Relaxed structures: CdI2 on HfSSe

In the stack, the two sheets are strained by up to about 3% to share a cell.

The stack (Cd3Hf4I6S4Se4), relaxed in r2SCAN+rVV10:
21
Lattice="7.3716 0 0 -3.6858 6.384 0 0 0 24.073" pbc="T T F"
S 0.001 2.129 6.997
S 3.685 2.129 6.997
S -1.843 5.32 6.997
S 1.842 5.319 6.997
Hf -1.843 3.194 8.386
Hf 1.842 3.192 8.386
Hf -3.686 6.383 8.387
Hf 0 6.383 8.386
Se 1.844 1.059 9.99
Se 5.531 1.07 9.983
Se 0.001 4.256 10.002
Se 3.681 4.256 9.996
I 5.221 0.161 13.628
I 1.537 2.305 13.623
I -2.143 4.427 13.618
Cd 0.311 0.17 15.347
Cd 3.996 2.299 15.35
Cd 0.31 4.425 15.347
I 2.766 0.171 17.072
I -0.919 2.298 17.072
I 2.768 4.426 17.073
